Relaxed surfaces of Y3SeO4H (C2)

Miller indices refer to the conventional cell with roughly a = 6.5 Å, b = 3.8 Å, c = 21.7 Å, beta = 99.7°. A slab's termination, or an adsorbate's site, needn't be the most stable one. Unless it was free, the lattice is the bulk crystal's, which may come from another functional.

A (001) slab (2 H, 8 O, 2 Se and 6 Y atoms), relaxed in r2SCAN+rVV10:
18
Lattice="3.776 0 0 1.8844 3.2722 0 0 0 36.1891" pbc="T T F"
H 3.744 0.06 7.601
O 3.743 0.055 8.561
Y 3.741 2.237 9.811
O 1.854 1.146 10.393
O 3.742 2.238 12.085
Y 1.854 1.147 12.663
Se 3.743 0.056 14.662
Y 1.854 1.146 16.661
O 3.742 2.238 17.232
O 1.854 1.146 18.958
Y 3.742 2.237 19.528
Se 3.744 0.056 21.527
Y 3.741 2.237 23.526
O 1.854 1.146 24.104
O 3.742 2.238 25.796
Y 1.855 1.147 26.378
O 3.745 0.056 27.628
H 3.74 0.057 28.588

A (001) slab (4 H, 16 O, 4 Se and 12 Y atoms), relaxed in r2SCAN+rVV10 with the first 20 atoms held:
36
Lattice="3.776 0 0 1.8844 3.2722 0 0 0 57.5824" pbc="T T F"
O 3.755 2.211 17.226
O 1.87 1.121 18.963
Y 3.759 2.213 19.536
Se 3.761 0.031 21.543
Y 3.758 2.212 23.551
O 1.87 1.121 24.128
O 3.763 2.211 25.831
Y 1.863 1.118 26.409
O 1.985 3.247 27.686
H 3.562 0.355 28.539
H 2.974 2.197 29.043
O 3.146 1.736 29.896
Y 1.277 0.779 31.173
O 5.041 2.95 31.751
O 1.27 0.774 33.454
Y 5.043 2.955 34.032
Se 3.155 1.864 36.039
Y 5.041 2.954 38.047
O 1.27 0.774 38.62
O 5.045 2.957 40.356
H 3.757 0.03 7.604
O 3.757 0.029 8.564
Y 3.755 2.211 9.812
O 1.868 1.12 10.395
O 3.756 2.212 12.085
Y 1.868 1.12 12.662
Se 3.757 0.029 14.661
Y 1.869 1.12 16.66
Y 1.272 0.775 40.923
Se 3.159 1.866 42.921
Y 1.272 0.775 44.92
O 5.044 2.956 45.497
O 1.272 0.776 47.188
Y 5.045 2.957 47.77
O 3.159 1.867 49.019
H 3.159 1.867 49.979
